Relaxed structures: I-42d CdSiAs2(110) on P21/c NdS2(100)

3 cells of CdSiAs2(110) on 4 of NdS2(100), with [1-10] along [010]; the film is strained by −1.8% and −3.3% in the plane and +1.9% along its normal. The learned potential PET-MAD placed the film on the substrate, for up to three pairs of terminations. DFT then relaxed up to 6 Å on each side of the interface, with the rest of the substrate held and the rest of the film rigid, and the same atoms of each slab alone.

The interface (66 As, 33 Cd, 48 Nd, 96 S and 33 Si atoms), relaxed in r2SCAN+rVV10:
276
Lattice="-8.0703 0 0 -4.0351 -16.0756 0 0 0 60.48" pbc="T T F"
S -11.03 -15.061 6.93
S -6.995 -15.061 6.93
S -7.126 -11.041 6.933
S -3.091 -11.041 6.933
S -6.995 -7.023 6.93
S -2.96 -7.023 6.93
S -7.126 -3.003 6.933
S -3.091 -3.003 6.933
Nd -8.905 -13.104 7.765
Nd -4.87 -13.104 7.765
Nd -9.251 -9.084 7.764
Nd -5.216 -9.084 7.764
Nd -8.905 -5.066 7.765
Nd -4.87 -5.066 7.765
Nd -5.216 -1.046 7.764
Nd -1.181 -1.046 7.764
S -8.695 -15.225 10.048
S -4.66 -15.225 10.048
S -10.71 -12.916 10.005
S -6.675 -12.916 10.005
S -9.464 -11.207 10.048
S -5.429 -11.207 10.048
S -7.451 -8.896 10.006
S -3.416 -8.896 10.006
S -8.695 -7.187 10.048
S -4.66 -7.187 10.048
S -6.675 -4.878 10.005
S -2.639 -4.878 10.005
S -5.429 -3.169 10.048
S -1.394 -3.169 10.048
S -7.451 -0.858 10.006
S -3.416 -0.858 10.006
Nd -10.938 -15.04 12.316
Nd -6.903 -15.04 12.316
Nd -7.22 -11.021 12.316
Nd -3.185 -11.021 12.316
Nd -6.903 -7.002 12.316
Nd -2.868 -7.002 12.316
Nd -7.22 -2.983 12.316
Nd -3.185 -2.983 12.316
S -9.034 -13.07 13.057
S -4.999 -13.07 13.057
S -9.124 -9.051 13.057
S -5.089 -9.051 13.057
S -9.034 -5.032 13.057
S -4.999 -5.032 13.057
S -5.089 -1.014 13.057
S -1.054 -1.014 13.057
S -11.052 -15.072 15.211
S -7.016 -15.072 15.211
S -7.106 -11.053 15.211
S -3.071 -11.053 15.211
S -7.016 -7.035 15.211
S -2.981 -7.035 15.211
S -7.106 -3.016 15.211
S -3.071 -3.016 15.211
Nd -8.92 -13.102 15.952
Nd -4.885 -13.102 15.952
Nd -9.238 -9.084 15.952
Nd -5.203 -9.084 15.952
Nd -8.92 -5.065 15.952
Nd -4.885 -5.065 15.952
Nd -5.203 -1.046 15.952
Nd -1.167 -1.046 15.952
S -8.697 -15.218 18.203
S -4.662 -15.218 18.203
S -10.714 -12.922 18.163
S -6.679 -12.922 18.163
S -9.461 -11.199 18.203
S -5.426 -11.199 18.203
S -7.444 -8.903 18.163
S -3.409 -8.903 18.163
S -8.697 -7.18 18.203
S -4.662 -7.18 18.203
S -6.679 -4.884 18.163
S -2.644 -4.884 18.163
S -5.426 -3.161 18.203
S -1.391 -3.161 18.203
S -7.444 -0.866 18.163
S -3.409 -0.866 18.163
Nd -10.938 -15.038 20.415
Nd -6.903 -15.038 20.415
Nd -7.22 -11.019 20.415
Nd -3.185 -11.019 20.415
Nd -6.903 -7 20.415
Nd -2.868 -7 20.415
Nd -7.22 -2.981 20.415
Nd -3.185 -2.981 20.415
S -9.034 -13.068 21.155
S -4.999 -13.068 21.155
S -9.124 -9.049 21.155
S -5.089 -9.049 21.155
S -9.034 -5.03 21.155
S -4.999 -5.03 21.155
S -5.089 -1.011 21.155
S -1.054 -1.011 21.155
S -11.052 -15.07 23.31
S -7.016 -15.07 23.31
S -7.106 -11.051 23.31
S -3.071 -11.051 23.31
S -7.016 -7.032 23.31
S -2.981 -7.032 23.31
S -7.106 -3.013 23.31
S -3.071 -3.013 23.31
Nd -8.92 -13.1 24.05
Nd -4.885 -13.1 24.05
Nd -9.238 -9.081 24.05
Nd -5.203 -9.081 24.05
Nd -8.92 -5.062 24.05
Nd -4.885 -5.062 24.05
Nd -5.203 -1.043 24.05
Nd -1.167 -1.043 24.05
S -7.426 -8.936 26.215
S -8.718 -7.202 26.18
S -4.711 -7.179 26.217
S -6.707 -4.868 26.175
S -2.669 -4.853 26.192
S -6.675 -12.911 26.33
S -5.427 -11.174 26.346
S -3.435 -8.916 26.253
S -5.448 -3.142 26.28
S -1.387 -3.143 26.307
S -3.389 -0.894 26.332
S -8.633 -15.211 26.431
S -10.687 -12.924 26.377
S -9.454 -11.186 26.408
S -7.486 -0.892 26.384
S -4.701 -15.226 26.469
Nd -6.944 -6.923 28.304
Nd -2.847 -6.903 28.298
Nd -10.84 -15.06 28.558
Nd -7.194 -10.902 28.597
Nd -3.176 -10.902 28.61
Nd -7.158 -3.143 28.575
Nd -3.202 -3.12 28.555
Nd -6.847 -15.128 28.716
S -9.152 -8.873 29.133
S -8.963 -5.187 29.084
S -5.038 -5.131 29.165
S -5.056 -12.907 29.306
S -4.974 -8.726 29.315
S -5.074 -1.125 29.34
S -9.006 -12.939 29.571
S -1.045 -1.302 29.733
As -2.943 -3.876 31.4
As -11.014 -15.039 31.492
As -7 -10.105 31.556
Si -5.203 -8.731 31.625
As -7.234 -3.813 31.668
As -7.23 -14.908 31.79
Si -9.221 -13.679 31.759
As -3.177 -9.891 31.76
Si -1.142 -2.53 31.756
Cd -5.029 -2.37 31.755
Cd -4.991 -13.487 31.892
Cd -9.005 -8.515 31.942
As -5.216 -6.855 33.21
Si -7.041 -5.336 33.507
As -9.257 -12.261 33.634
Cd -3.114 -5.303 33.581
As -1.148 -1.331 33.732
Si -7.057 -16.074 33.828
As -8.968 -6.694 33.825
Cd -11.127 -15.981 33.891
Si -3.026 -10.86 33.864
Cd -7.161 -10.792 34.04
As -4.945 -12.129 34.094
As -4.924 -1.286 34.103
As -6.859 -4.193 35.612
As -2.887 -9.394 35.715
Cd -5.026 -7.871 35.736
As -6.896 -14.797 35.769
Si -9.088 -7.99 35.855
Si -5.044 -2.738 35.922
Cd -9.045 -13.42 35.975
Si -5.045 -13.446 35.976
As -3.189 -4.161 36.021
Cd -0.971 -2.786 35.954
As -7.186 -9.321 36.135
As -11.236 -14.757 36.161
As -5.204 -12.123 37.865
As -9.239 -6.765 37.865
As -5.204 -1.406 37.865
Cd -7.08 -16.063 38.027
Si -7.067 -10.74 38.035
Cd -3.045 -10.704 38.027
Si -3.032 -5.381 38.035
Cd -7.08 -5.346 38.027
Si -7.067 -0.023 38.035
As -8.943 -12.104 38.219
As -4.907 -6.746 38.219
As -0.872 -1.387 38.219
As -10.961 -14.784 39.979
As -6.926 -9.425 39.979
As -2.891 -4.067 39.979
Si -9.09 -13.416 40.163
Cd -5.063 -13.388 40.174
Si -5.055 -8.057 40.163
Cd -9.098 -8.03 40.174
Cd -5.063 -2.671 40.174
Si -1.02 -2.699 40.163
As -7.227 -14.802 40.336
As -3.192 -9.443 40.336
As -7.227 -4.085 40.336
As -9.239 -12.123 42.118
As -5.204 -6.765 42.118
As -1.169 -1.406 42.118
Cd -11.115 -16.063 42.28
Cd -7.08 -10.704 42.28
Si -3.032 -10.74 42.288
Si -7.067 -5.381 42.288
Cd -3.045 -5.346 42.28
Si -3.032 -0.023 42.288
As -4.907 -12.104 42.472
As -8.943 -6.746 42.472
As -4.907 -1.387 42.472
As -6.926 -14.784 44.232
As -2.891 -9.425 44.232
As -6.926 -4.067 44.232
Cd -9.098 -13.388 44.428
Si -5.055 -13.416 44.417
Si -9.09 -8.057 44.417
Cd -5.063 -8.03 44.428
Si -5.055 -2.699 44.417
Cd -1.028 -2.671 44.428
As -11.262 -14.802 44.59
As -7.227 -9.443 44.59
As -3.192 -4.085 44.59
As -5.204 -12.123 46.371
As -9.239 -6.765 46.371
As -5.204 -1.406 46.371
Cd -7.08 -16.063 46.533
Si -7.067 -10.74 46.542
Cd -3.045 -10.704 46.533
Si -3.032 -5.381 46.542
Cd -7.08 -5.346 46.533
Si -7.067 -0.023 46.542
As -8.943 -12.104 46.726
As -4.907 -6.746 46.726
As -0.872 -1.387 46.726
As -10.958 -14.808 48.52
As -6.923 -9.449 48.52
As -2.888 -4.091 48.52
Si -9.079 -13.435 48.641
Cd -5.08 -13.407 48.644
Si -5.043 -8.077 48.641
Cd -9.115 -8.048 48.644
Cd -5.079 -2.69 48.644
Si -1.008 -2.718 48.641
As -7.234 -14.839 48.848
As -3.199 -9.48 48.848
As -7.234 -4.122 48.848
As -9.214 -12.092 50.542
As -5.179 -6.734 50.542
As -1.143 -1.375 50.542
Si -3.062 -10.789 50.826
Si -7.098 -5.431 50.826
Si -3.062 -0.072 50.826
Cd -11.146 -15.958 50.949
Cd -7.111 -10.6 50.949
Cd -3.076 -5.241 50.949
As -4.978 -12.144 50.962
As -9.014 -6.785 50.962
As -4.978 -1.427 50.962
Si -4.862 -13.915 52.466
Cd -9.104 -13.777 52.503
Si -8.897 -8.557 52.466
Cd -5.069 -8.418 52.503
Si -4.862 -3.198 52.466
Cd -1.034 -3.06 52.503
As -6.835 -15.083 52.909
As -2.799 -9.724 52.909
As -6.835 -4.366 52.909
As -11.215 -14.924 53.469
As -7.179 -9.565 53.469
As -3.144 -4.207 53.469

The strained slab of I-42d CdSiAs2(110) alone (66 As, 33 Cd and 33 Si atoms), relaxed in r2SCAN+rVV10:
132
Lattice="-8.0703 0 0 -4.0351 -16.0756 0 0 0 35.84" pbc="T T F"
As -10.984 -14.969 6.731
As -6.948 -9.611 6.731
As -2.913 -4.252 6.732
As -7.326 -15.115 7.299
As -3.291 -9.757 7.299
As -7.327 -4.399 7.299
Cd -5.043 -13.828 7.683
Cd -9.078 -8.47 7.683
Cd -5.044 -3.111 7.684
Si -9.292 -13.94 7.769
Si -5.256 -8.581 7.768
Si -1.221 -3.223 7.769
Cd -11.057 -15.989 9.243
Cd -7.021 -10.63 9.243
Cd -2.986 -5.272 9.244
As -9.168 -12.162 9.26
As -5.133 -6.804 9.26
As -1.098 -1.445 9.26
Si -3.022 -10.815 9.385
Si -7.058 -5.457 9.385
Si -3.023 -0.098 9.385
As -4.929 -12.137 9.656
As -8.965 -6.779 9.656
As -4.929 -1.42 9.656
As -6.92 -14.868 11.353
As -2.884 -9.51 11.353
As -6.92 -4.151 11.353
Si -5.071 -13.47 11.572
Cd -9.078 -13.442 11.587
Si -9.106 -8.112 11.572
Cd -5.043 -8.084 11.587
Si -5.071 -2.753 11.572
Cd -1.008 -2.725 11.587
As -11.267 -14.858 11.68
As -7.232 -9.499 11.68
As -3.197 -4.141 11.68
As -5.207 -12.16 13.502
As -9.242 -6.802 13.502
As -5.207 -1.443 13.502
Si -7.071 -10.776 13.672
Cd -3.049 -10.741 13.664
Cd -7.084 -5.382 13.664
Si -3.036 -5.418 13.672
Si -7.071 -0.059 13.672
Cd -3.048 -0.024 13.664
As -8.946 -12.141 13.856
As -4.911 -6.782 13.856
As -0.876 -1.424 13.856
As -10.965 -14.82 15.616
As -6.93 -9.462 15.616
As -2.895 -4.104 15.616
Si -9.094 -13.452 15.801
Cd -5.067 -13.425 15.811
Cd -9.102 -8.066 15.811
Si -5.058 -8.094 15.801
Cd -5.067 -2.708 15.811
Si -1.023 -2.735 15.801
As -7.231 -14.838 15.973
As -3.195 -9.48 15.973
As -7.231 -4.121 15.973
As -9.242 -12.16 17.755
As -5.207 -6.802 17.755
As -1.172 -1.443 17.755
Si -3.036 -10.776 17.926
Cd -7.084 -10.741 17.917
Si -7.071 -5.418 17.926
Cd -3.048 -5.382 17.917
Si -3.036 -0.059 17.926
Cd -7.084 -0.024 17.917
As -4.911 -12.141 18.11
As -8.946 -6.782 18.11
As -4.911 -1.424 18.11
As -6.93 -14.82 19.869
As -2.895 -9.462 19.869
As -6.93 -4.104 19.869
Si -5.058 -13.452 20.054
Cd -9.102 -13.425 20.065
Si -9.094 -8.094 20.054
Cd -5.067 -8.066 20.065
Si -5.058 -2.735 20.054
Cd -1.032 -2.708 20.065
As -11.266 -14.838 20.227
As -7.231 -9.48 20.227
As -3.195 -4.121 20.227
As -5.207 -12.16 22.008
As -9.242 -6.802 22.008
As -5.207 -1.443 22.008
Si -7.071 -10.776 22.179
Cd -3.049 -10.741 22.17
Cd -7.084 -5.382 22.17
Si -3.036 -5.418 22.179
Si -7.071 -0.059 22.179
Cd -3.048 -0.024 22.17
As -8.946 -12.141 22.363
As -4.911 -6.782 22.363
As -0.876 -1.424 22.363
As -10.961 -14.844 24.157
As -6.926 -9.486 24.157
As -2.891 -4.127 24.157
Si -9.082 -13.472 24.278
Cd -5.083 -13.443 24.281
Cd -9.118 -8.085 24.281
Si -5.047 -8.114 24.278
Si -1.012 -2.755 24.278
Cd -5.083 -2.726 24.281
As -7.237 -14.875 24.485
As -3.202 -9.517 24.485
As -7.237 -4.158 24.485
As -9.217 -12.129 26.179
As -5.182 -6.77 26.179
As -1.147 -1.412 26.179
Si -3.066 -10.826 26.463
Si -7.101 -5.468 26.463
Si -3.066 -0.109 26.463
Cd -11.15 -15.995 26.586
As -4.982 -12.18 26.599
Cd -7.115 -10.636 26.586
As -9.017 -6.822 26.599
Cd -3.079 -5.278 26.586
As -4.982 -1.463 26.599
Si -4.865 -13.952 28.103
Cd -9.107 -13.813 28.14
Si -8.901 -8.593 28.103
Cd -5.072 -8.455 28.14
Si -4.865 -3.235 28.103
Cd -1.037 -3.096 28.14
As -6.838 -15.12 28.546
As -2.803 -9.761 28.546
As -6.838 -4.403 28.546
As -11.218 -14.96 29.106
As -7.183 -9.602 29.106
As -3.148 -4.243 29.106
